Relaxed structures from a DFT study of these cases:
- a 2-atom Ag cluster on TiN(111), with a full layer of NH in the places of the next N
- a single Ag adatom on TiN(111), with a full layer of NH in the places of the next N
- a 3-atom Ag cluster on TiN(111), with a full layer of NH in the places of the next N
- a 4-atom Ag cluster on TiN(111), with a full layer of NH in the places of the next N
- a 5-atom Ag cluster on TiN(111), with a full layer of NH in the places of the next N
- a 6-atom Ag cluster on TiN(111), with a full layer of NH in the places of the next N

They can include metastable forms and reference structures, such as a clean host or a free molecule. Learned potentials proposed many of the starting structures, and made any amorphous part.

A slab (Ag6H12N48O12Ti48), relaxed in PBEsol with the first 48 atoms held:
126
Lattice="10.3475 0 0 -5.1737 8.9612 0 0 0 28.9" pbc="T T F"
O 1.725 0 2
O 6.898 0 2
O -0.862 1.494 2
O 4.311 1.494 2
O 1.725 2.987 2
O 6.898 2.987 2
O -0.862 4.481 2
O 4.311 4.481 2
O -3.449 5.974 2
O 1.725 5.974 2
O -0.862 7.468 2
O 4.311 7.468 2
Ti 3.449 0 2.95
Ti 8.623 0 2.95
Ti 0.862 1.494 2.95
Ti 6.036 1.494 2.95
Ti -1.725 2.987 2.95
Ti 3.449 2.987 2.95
Ti 0.862 4.481 2.95
Ti 6.036 4.481 2.95
Ti -1.725 5.974 2.95
Ti 3.449 5.974 2.95
Ti -4.312 7.468 2.95
Ti 0.862 7.468 2.95
N 0 0 4.17
N 5.174 0 4.17
N 2.587 1.494 4.17
N 7.761 1.494 4.17
N 0 2.987 4.17
N 5.174 2.987 4.17
N -2.587 4.481 4.17
N 2.587 4.481 4.17
N 0 5.974 4.17
N 5.174 5.974 4.17
N -2.587 7.468 4.17
N 2.587 7.468 4.17
Ti 1.725 0 5.389
Ti 6.898 0 5.389
Ti -0.862 1.494 5.389
Ti 4.311 1.494 5.389
Ti 1.725 2.987 5.389
Ti 6.898 2.987 5.389
Ti -0.862 4.481 5.389
Ti 4.311 4.481 5.389
Ti -3.449 5.974 5.389
Ti 1.725 5.974 5.389
Ti -0.862 7.468 5.389
Ti 4.311 7.468 5.389
N 3.45 -0.001 6.591
N 8.622 0 6.591
N 0.862 1.494 6.59
N 6.035 1.494 6.592
N 3.45 2.989 6.592
N 8.622 2.987 6.592
N 0.863 4.482 6.591
N 6.036 4.481 6.593
N -1.724 5.973 6.592
N 3.45 5.975 6.592
N -4.311 7.467 6.592
N 0.862 7.468 6.592
Ti 2.589 1.493 7.796
Ti 7.758 1.494 7.799
Ti -0.001 2.99 7.796
Ti 5.174 2.986 7.802
Ti -2.586 4.481 7.802
Ti 2.589 4.482 7.8
Ti 0.001 5.977 7.801
Ti 5.173 5.974 7.803
Ti -2.586 7.465 7.799
Ti 2.584 7.467 7.801
Ti 0.002 8.959 7.8
Ti 5.172 8.96 7.796
N 6.897 0 9.012
N -0.863 1.495 9.006
N 4.314 1.496 9.011
N 1.726 2.987 9.006
N 6.898 2.988 9.016
N -0.866 4.482 9.011
N 4.312 4.481 9.016
N -3.449 5.973 9.016
N 1.725 5.975 9.012
N -0.862 7.467 9.012
N 4.312 7.464 9.011
N -3.45 8.96 9.006
Ti 3.454 0.002 10.229
Ti 0.863 1.494 10.229
Ti 6.038 1.49 10.24
Ti 3.446 2.989 10.239
Ti 8.624 2.984 10.239
Ti 0.858 4.484 10.23
Ti 6.036 4.481 10.246
Ti -1.722 5.977 10.241
Ti 3.445 5.975 10.241
Ti -4.309 7.47 10.239
Ti 0.862 7.468 10.237
Ti 3.449 8.956 10.23
N 0.006 0.001 11.286
N 5.171 0.001 11.308
N 2.583 1.498 11.286
N 7.764 1.491 11.303
N -0.002 2.982 11.286
N 5.172 2.986 11.304
N -2.585 4.479 11.304
N 2.583 4.479 11.302
N 0.001 5.972 11.308
N 5.174 5.977 11.304
N -2.586 7.472 11.303
N 2.589 7.47 11.308
H 10.303 0.043 12.322
H 2.573 1.433 12.322
H 7.82 1.465 12.333
H 0.06 3.004 12.322
H 5.148 2.959 12.328
H 2.532 4.443 12.333
H -2.55 4.473 12.328
H 0.006 5.974 12.343
H 5.162 6.01 12.328
H -2.591 7.535 12.333
H 2.584 7.474 12.343
H -0.005 8.957 12.343
Ag 3.591 0.062 14.344
Ag 0.753 4.561 14.342
Ag 3.448 8.815 14.347
Ag -0.516 2.219 14.553
Ag 2.197 2.332 14.553
Ag -4.235 8.887 14.55

A slab (Ag6H12N48O12Ti48), relaxed in RPBE with the first 48 atoms held:
126
Lattice="10.3475 0 0 -5.1737 8.9612 0 0 0 28.9" pbc="T T F"
O 1.725 0 2
O 6.898 0 2
O -0.862 1.494 2
O 4.311 1.494 2
O 1.725 2.987 2
O 6.898 2.987 2
O -0.862 4.481 2
O 4.311 4.481 2
O -3.449 5.974 2
O 1.725 5.974 2
O -0.862 7.468 2
O 4.311 7.468 2
Ti 3.449 0 2.95
Ti 8.623 0 2.95
Ti 0.862 1.494 2.95
Ti 6.036 1.494 2.95
Ti -1.725 2.987 2.95
Ti 3.449 2.987 2.95
Ti 0.862 4.481 2.95
Ti 6.036 4.481 2.95
Ti -1.725 5.974 2.95
Ti 3.449 5.974 2.95
Ti -4.312 7.468 2.95
Ti 0.862 7.468 2.95
N 0 0 4.17
N 5.174 0 4.17
N 2.587 1.494 4.17
N 7.761 1.494 4.17
N 0 2.987 4.17
N 5.174 2.987 4.17
N -2.587 4.481 4.17
N 2.587 4.481 4.17
N 0 5.974 4.17
N 5.174 5.974 4.17
N -2.587 7.468 4.17
N 2.587 7.468 4.17
Ti 1.725 0 5.389
Ti 6.898 0 5.389
Ti -0.862 1.494 5.389
Ti 4.311 1.494 5.389
Ti 1.725 2.987 5.389
Ti 6.898 2.987 5.389
Ti -0.862 4.481 5.389
Ti 4.311 4.481 5.389
Ti -3.449 5.974 5.389
Ti 1.725 5.974 5.389
Ti -0.862 7.468 5.389
Ti 4.311 7.468 5.389
N 3.449 0 6.639
N 8.623 0 6.639
N 0.862 1.494 6.639
N 6.036 1.494 6.639
N -1.725 2.987 6.639
N 3.449 2.987 6.639
N 0.862 4.481 6.639
N 6.036 4.481 6.639
N -1.724 5.974 6.639
N 3.449 5.974 6.639
N -4.311 7.468 6.639
N 0.863 7.468 6.639
Ti -0.001 0 7.88
Ti 5.173 0 7.88
Ti 2.586 1.493 7.881
Ti 7.762 1.492 7.878
Ti 0.001 2.988 7.881
Ti 5.174 2.988 7.879
Ti -2.587 4.481 7.88
Ti 2.586 4.481 7.879
Ti 0.001 5.974 7.881
Ti 5.174 5.974 7.88
Ti -2.587 7.469 7.879
Ti 2.587 7.468 7.88
N 1.724 0 9.122
N 6.898 0 9.121
N -0.862 1.494 9.121
N 4.312 1.494 9.12
N 1.725 2.987 9.122
N 6.899 2.987 9.12
N -0.862 4.481 9.122
N 4.312 4.481 9.121
N -3.449 5.974 9.121
N 1.725 5.974 9.122
N -0.862 7.467 9.122
N 4.311 7.468 9.121
Ti 3.451 0.001 10.374
Ti 8.623 0.001 10.374
Ti 0.863 1.493 10.375
Ti 6.037 1.494 10.373
Ti -1.725 2.987 10.374
Ti 3.448 2.987 10.374
Ti 0.862 4.479 10.375
Ti 6.034 4.483 10.377
Ti -1.724 5.975 10.375
Ti 3.448 5.975 10.373
Ti -4.311 7.469 10.373
Ti 0.862 7.468 10.375
N -0.001 0.001 11.469
N 5.173 0.001 11.467
N 2.588 1.494 11.468
N 7.76 1.494 11.467
N 0 2.987 11.469
N 5.174 2.988 11.467
N 2.587 4.481 11.469
N 7.759 4.481 11.468
N -0.001 5.975 11.47
N 5.174 5.974 11.469
N -2.587 7.468 11.469
N 2.586 7.469 11.469
H 5.171 0.013 12.488
H 10.34 0 12.49
H 2.601 1.49 12.489
H 7.759 1.488 12.488
H -0.006 2.979 12.489
H 5.181 2.983 12.488
H 2.595 4.478 12.489
H 7.75 4.475 12.489
H -0.001 5.978 12.49
H 5.18 5.961 12.489
H -2.586 7.471 12.489
H 2.591 7.477 12.489
Ag 6.087 0.493 16.042
Ag 8.849 0.529 16.049
Ag 3.325 0.516 16.07
Ag 4.673 2.918 16.079
Ag 7.492 2.924 16.062
Ag 6.077 5.296 16.071

A slab (Ag6H12N48O12Ti48), relaxed in PBEsol with the first 48 atoms held:
126
Lattice="10.3475 0 0 -5.1737 8.9612 0 0 0 28.9" pbc="T T F"
O 1.725 0 2
O 6.898 0 2
O -0.862 1.494 2
O 4.311 1.494 2
O 1.725 2.987 2
O 6.898 2.987 2
O -0.862 4.481 2
O 4.311 4.481 2
O -3.449 5.974 2
O 1.725 5.974 2
O -0.862 7.468 2
O 4.311 7.468 2
Ti 3.449 0 2.95
Ti 8.623 0 2.95
Ti 0.862 1.494 2.95
Ti 6.036 1.494 2.95
Ti -1.725 2.987 2.95
Ti 3.449 2.987 2.95
Ti 0.862 4.481 2.95
Ti 6.036 4.481 2.95
Ti -1.725 5.974 2.95
Ti 3.449 5.974 2.95
Ti -4.312 7.468 2.95
Ti 0.862 7.468 2.95
N 0 0 4.17
N 5.174 0 4.17
N 2.587 1.494 4.17
N 7.761 1.494 4.17
N 0 2.987 4.17
N 5.174 2.987 4.17
N -2.587 4.481 4.17
N 2.587 4.481 4.17
N 0 5.974 4.17
N 5.174 5.974 4.17
N -2.587 7.468 4.17
N 2.587 7.468 4.17
Ti 1.725 0 5.389
Ti 6.898 0 5.389
Ti -0.862 1.494 5.389
Ti 4.311 1.494 5.389
Ti 1.725 2.987 5.389
Ti 6.898 2.987 5.389
Ti -0.862 4.481 5.389
Ti 4.311 4.481 5.389
Ti -3.449 5.974 5.389
Ti 1.725 5.974 5.389
Ti -0.862 7.468 5.389
Ti 4.311 7.468 5.389
N 8.623 0 6.589
N 0.861 1.493 6.59
N 6.035 1.497 6.591
N -1.727 2.991 6.593
N 3.449 2.986 6.593
N 0.864 4.48 6.592
N 6.036 4.483 6.596
N -1.724 5.974 6.594
N 3.452 5.972 6.594
N 0.865 7.466 6.59
N 6.035 7.465 6.594
N -1.726 8.959 6.591
Ti 10.344 0 7.798
Ti 2.581 1.487 7.795
Ti 7.762 1.492 7.793
Ti 0.002 2.987 7.796
Ti 5.175 2.993 7.805
Ti -2.59 4.485 7.81
Ti 2.588 4.481 7.807
Ti 0.006 5.973 7.801
Ti 5.177 5.972 7.816
Ti -2.589 7.464 7.807
Ti 2.589 7.47 7.796
Ti -0.003 8.958 7.788
N 1.725 0.001 9.011
N -0.86 1.492 9.007
N 4.311 1.49 8.998
N 1.72 2.986 9.011
N 6.89 3.002 9.02
N -0.859 4.481 9.01
N 4.317 4.483 9.026
N 1.723 5.972 9.014
N 6.894 5.969 9.031
N -0.859 7.467 9.009
N 4.312 7.467 9.011
N 1.726 8.959 9.003
Ti 3.462 0.005 10.233
Ti 0.868 1.489 10.233
Ti 6.048 1.485 10.215
Ti 3.442 2.989 10.219
Ti 8.62 2.974 10.216
Ti -1.727 5.983 10.23
Ti 3.427 5.966 10.218
Ti -4.291 7.482 10.219
Ti 0.865 7.466 10.229
Ti 3.459 8.952 10.232
Ti 0.85 4.474 10.252
Ti 6.025 4.494 10.302
N 5.183 0.003 11.292
N 2.594 1.494 11.299
N 7.762 1.489 11.282
N -0.008 2.981 11.304
N 5.159 2.953 11.288
N -2.565 4.478 11.312
N 2.577 4.474 11.297
N -0.002 5.974 11.304
N -2.573 7.479 11.302
N 2.593 7.466 11.308
N 5.174 8.956 11.313
N 5.164 5.99 11.388
H 4.846 6.538 12.206
H 5.156 0.031 12.329
H -0.032 0.07 12.342
H 2.655 1.486 12.331
H 7.76 1.472 12.319
H 5.099 2.721 12.298
H -0.038 2.934 12.329
H -2.361 4.384 12.324
H 2.638 4.46 12.321
H 0.001 6.015 12.327
H -2.574 7.489 12.33
H 2.535 7.555 12.331
Ag 5.85 4.734 13.249
Ag 3.615 0.371 14.495
Ag 8.865 0.767 14.515
Ag 6.243 0.529 14.582
Ag 7.393 3.007 14.569
Ag 4.716 2.796 14.691
